Relaxed structures: I-42d CuGaSe2(110) on Fd-3m Si(100)

2 cells of CuGaSe2(110) on 6 of Si(100), with [1-10] along [011]; the film is strained by +4.3% and −2.9% in the plane and −1.2% along its normal. The learned potential PET-MAD placed the film on the substrate, for up to three pairs of terminations. DFT then relaxed up to 6 Å on each side of the interface, with the rest of the substrate held and the rest of the film rigid, and the same atoms of each slab alone.

The interface (24 Cu, 24 Ga, 12 H, 48 Se and 102 Si atoms), relaxed in r2SCAN+rVV10:
210
Lattice="7.6806 0 0 0 11.5209 0 0 0 60.48" pbc="T T F"
H 1.923 1.66 6.924
H 5.763 1.66 6.924
H 1.923 5.5 6.924
H 5.763 5.5 6.924
H 1.923 9.34 6.924
H 5.763 9.34 6.924
H 1.915 3.691 8.074
H 5.755 3.691 8.074
H 1.915 7.531 8.074
H 5.755 7.531 8.074
H 1.915 11.371 8.074
H 5.755 11.371 8.074
Si 1.92 2.223 8.298
Si 5.76 2.223 8.298
Si 1.92 6.063 8.298
Si 5.76 6.063 8.298
Si 1.92 9.904 8.298
Si 5.76 9.904 8.298
Si 3.839 1.896 9.589
Si 7.679 1.896 9.589
Si 3.839 5.736 9.589
Si 7.679 5.736 9.589
Si 3.839 9.576 9.589
Si 7.679 9.576 9.589
Si 0 3.818 10.945
Si 3.841 3.818 10.945
Si 0 7.658 10.945
Si 3.841 7.658 10.945
Si 0 11.498 10.945
Si 3.841 11.498 10.945
Si 1.92 0.002 12.301
Si 5.76 0.002 12.301
Si 1.92 3.842 12.301
Si 5.76 3.842 12.301
Si 1.92 7.683 12.301
Si 5.76 7.683 12.301
Si 1.92 1.92 13.656
Si 5.76 1.92 13.656
Si 1.92 5.76 13.656
Si 5.76 5.76 13.656
Si 1.92 9.601 13.656
Si 5.76 9.601 13.656
Si 0 1.92 15.014
Si 3.84 1.92 15.014
Si 0 5.76 15.014
Si 3.84 5.76 15.014
Si 0 9.601 15.014
Si 3.84 9.601 15.014
Si 0 0 16.371
Si 3.84 0 16.371
Si 0 3.84 16.371
Si 3.84 3.84 16.371
Si 0 7.681 16.371
Si 3.84 7.681 16.371
Si 1.92 0 17.729
Si 5.76 0 17.729
Si 1.92 3.84 17.729
Si 5.76 3.84 17.729
Si 1.92 7.681 17.729
Si 5.76 7.681 17.729
Si 1.92 1.92 19.087
Si 5.76 1.92 19.087
Si 1.92 5.76 19.087
Si 5.76 5.76 19.087
Si 1.92 9.601 19.087
Si 5.76 9.601 19.087
Si 0 1.92 20.445
Si 3.84 1.92 20.445
Si 0 5.76 20.445
Si 3.84 5.76 20.445
Si 0 9.601 20.445
Si 3.84 9.601 20.445
Si 0 0 21.802
Si 3.84 0 21.802
Si 0 3.84 21.802
Si 3.84 3.84 21.802
Si 0 7.681 21.802
Si 3.84 7.681 21.802
Si 1.92 0 23.16
Si 5.76 0 23.16
Si 1.92 3.84 23.16
Si 5.76 3.84 23.16
Si 1.92 7.681 23.16
Si 5.76 7.681 23.16
Si 1.92 1.92 24.518
Si 5.76 1.92 24.518
Si 1.92 5.76 24.518
Si 5.76 5.76 24.518
Si 1.92 9.601 24.518
Si 5.76 9.601 24.518
Si 3.84 1.933 25.779
Si 0 1.911 25.9
Si 0.003 5.813 25.917
Si 3.841 5.756 25.91
Si 7.678 9.54 25.902
Si 3.841 9.587 25.862
Si 3.83 0.057 27.097
Si 3.854 3.749 27.194
Si 0.025 3.872 27.229
Si 7.676 11.464 27.219
Si 3.847 7.705 27.278
Si 7.666 7.688 27.417
Si 1.964 0.022 28.502
Si 5.699 0.041 28.484
Si 1.947 3.722 28.576
Si 5.78 3.778 28.563
Si 1.966 7.672 28.765
Si 5.703 7.704 28.819
Si 2.599 5.615 29.791
Si 5.021 5.629 29.797
Si 2.614 9.707 29.837
Si 5.942 1.876 29.944
Si 5.038 9.766 29.863
Si 1.786 1.826 30.01
Cu 7.636 0.821 31.205
Ga 3.922 1.553 31.288
Ga 0.032 7.446 31.348
Se 1.8 10.726 31.811
Se 5.667 10.864 31.838
Se 1.657 5.41 31.883
Se 5.752 5.578 32.01
Cu 3.616 6.467 32.489
Se 3.762 2.319 33.619
Se 7.662 2.269 33.55
Ga 5.705 3.71 33.681
Cu 1.875 3.751 33.694
Cu 5.816 9.618 33.82
Se 7.562 8.042 33.864
Se 3.835 8.278 33.888
Ga 1.739 9.461 33.901
Cu 3.795 0.977 35.631
Ga 7.641 0.975 35.638
Se 1.862 5.189 35.633
Se 5.745 5.162 35.661
Ga 3.813 6.645 35.693
Cu 7.637 6.6 35.749
Se 1.897 11.054 35.71
Se 5.695 11.061 35.696
Se 3.828 2.352 37.606
Se 7.622 2.351 37.642
Ga 1.885 3.804 37.625
Cu 5.725 3.815 37.622
Se 3.781 8.112 37.642
Se 7.668 8.112 37.606
Cu 1.885 9.575 37.622
Ga 5.725 9.565 37.625
Ga 3.804 0.923 39.578
Cu 7.646 0.936 39.577
Se 1.908 5.233 39.597
Se 5.702 5.23 39.56
Cu 3.805 6.696 39.577
Ga 7.645 6.683 39.578
Se 1.862 10.991 39.56
Se 5.749 10.994 39.597
Se 3.781 2.351 41.548
Se 7.668 2.352 41.513
Cu 1.885 3.815 41.528
Ga 5.725 3.804 41.532
Se 3.828 8.112 41.513
Se 7.622 8.112 41.548
Ga 1.885 9.565 41.532
Cu 5.725 9.575 41.528
Cu 3.805 0.936 43.483
Ga 7.645 0.923 43.485
Se 1.862 5.23 43.466
Se 5.749 5.233 43.503
Ga 3.804 6.683 43.485
Cu 7.646 6.696 43.483
Se 1.908 10.994 43.503
Se 5.702 10.991 43.466
Se 3.828 2.352 45.419
Ga 1.885 3.804 45.438
Cu 5.725 3.815 45.435
Se 7.668 8.112 45.419
Cu 1.885 9.575 45.435
Ga 5.725 9.565 45.438
Se 7.622 2.351 45.455
Se 3.781 8.112 45.455
Ga 3.804 0.923 47.391
Cu 7.646 0.936 47.39
Se 1.908 5.233 47.41
Se 5.702 5.23 47.373
Cu 3.805 6.696 47.39
Ga 7.645 6.683 47.391
Se 1.862 10.991 47.373
Se 5.749 10.994 47.41
Se 7.663 2.337 49.316
Ga 5.752 3.821 49.346
Se 3.822 8.097 49.316
Ga 1.912 9.582 49.346
Se 3.793 2.376 49.364
Cu 1.869 3.823 49.376
Se 7.633 8.136 49.364
Cu 5.71 9.584 49.376
Ga 7.604 0.875 51.283
Se 1.763 5.287 51.29
Se 5.786 5.298 51.273
Ga 3.764 6.635 51.283
Se 5.604 11.047 51.29
Se 1.946 11.059 51.273
Cu 3.767 1.216 51.478
Cu 7.607 6.976 51.478
Cu 5.644 3.407 52.631
Cu 1.804 9.168 52.631
Ga 2.001 3.334 52.653
Ga 5.841 9.095 52.653
Se 7.634 2.265 53.239
Se 3.794 8.026 53.239
Se 3.837 2.322 53.585
Se 7.677 8.083 53.585

The strained slab of I-42d CuGaSe2(110) alone (24 Cu, 24 Ga and 48 Se atoms), relaxed in r2SCAN+rVV10:
96
Lattice="7.6806 0 0 0 11.5209 0 0 0 35.84" pbc="T T F"
Se 1.92 5.192 6.845
Se 5.761 10.953 6.845
Se 5.717 5.154 7.179
Se 1.876 10.914 7.179
Ga 3.929 0.45 7.782
Cu 7.565 0.512 7.786
Ga 0.089 6.211 7.782
Cu 3.725 6.272 7.786
Cu 1.84 4.074 8.942
Cu 5.68 9.835 8.943
Se 0.032 2.405 9.145
Se 3.683 2.402 9.145
Ga 5.693 3.752 9.135
Se 3.873 8.165 9.146
Se 7.523 8.162 9.146
Ga 1.853 9.512 9.136
Cu 3.79 0.929 11.049
Cu 7.63 6.69 11.049
Ga 7.676 0.927 11.083
Se 1.876 5.245 11.06
Se 5.75 5.203 11.113
Ga 3.836 6.687 11.083
Se 1.91 10.964 11.113
Se 5.716 11.005 11.06
Se 3.83 2.341 13.02
Ga 1.887 3.793 13.039
Cu 5.727 3.803 13.036
Se 7.671 8.101 13.02
Cu 1.887 9.564 13.036
Ga 5.728 9.553 13.039
Se 7.624 2.34 13.056
Se 3.784 8.1 13.056
Ga 3.807 0.911 14.992
Cu 7.648 0.924 14.991
Se 1.911 5.222 15.01
Se 5.704 5.219 14.973
Cu 3.808 6.685 14.991
Ga 7.647 6.672 14.992
Se 1.864 10.979 14.973
Se 5.751 10.982 15.01
Se 7.671 2.341 16.926
Cu 1.887 3.803 16.942
Ga 5.728 3.793 16.945
Se 3.83 8.101 16.926
Ga 1.887 9.553 16.945
Cu 5.727 9.564 16.942
Se 3.784 2.34 16.962
Se 7.624 8.1 16.962
Cu 3.808 0.924 18.897
Ga 7.647 0.911 18.898
Se 1.864 5.219 18.88
Se 5.751 5.222 18.917
Ga 3.807 6.672 18.898
Cu 7.648 6.685 18.897
Se 1.911 10.982 18.917
Se 5.704 10.979 18.88
Se 3.83 2.341 20.833
Cu 5.727 3.803 20.848
Se 7.671 8.101 20.833
Cu 1.887 9.564 20.848
Se 7.624 2.34 20.868
Ga 1.887 3.793 20.852
Se 3.784 8.1 20.868
Ga 5.728 9.553 20.852
Ga 3.807 0.911 22.805
Cu 7.648 0.924 22.803
Se 1.911 5.222 22.823
Se 5.704 5.219 22.786
Cu 3.808 6.685 22.803
Ga 7.647 6.672 22.805
Se 1.864 10.979 22.786
Se 5.751 10.982 22.823
Se 7.665 2.325 24.729
Se 3.825 8.086 24.729
Se 3.795 2.365 24.778
Cu 1.872 3.812 24.79
Ga 5.754 3.81 24.76
Se 7.635 8.125 24.778
Ga 1.914 9.57 24.76
Cu 5.712 9.572 24.79
Ga 7.607 0.863 26.697
Se 1.766 5.276 26.703
Se 5.788 5.287 26.687
Ga 3.766 6.624 26.697
Se 1.948 11.048 26.687
Se 5.606 11.036 26.703
Cu 3.769 1.204 26.891
Cu 7.61 6.965 26.891
Cu 5.647 3.396 28.045
Cu 1.806 9.156 28.045
Ga 2.003 3.323 28.067
Ga 5.843 9.083 28.067
Se 7.637 2.254 28.652
Se 3.796 8.014 28.652
Se 3.839 2.311 28.998
Se 7.68 8.071 28.998
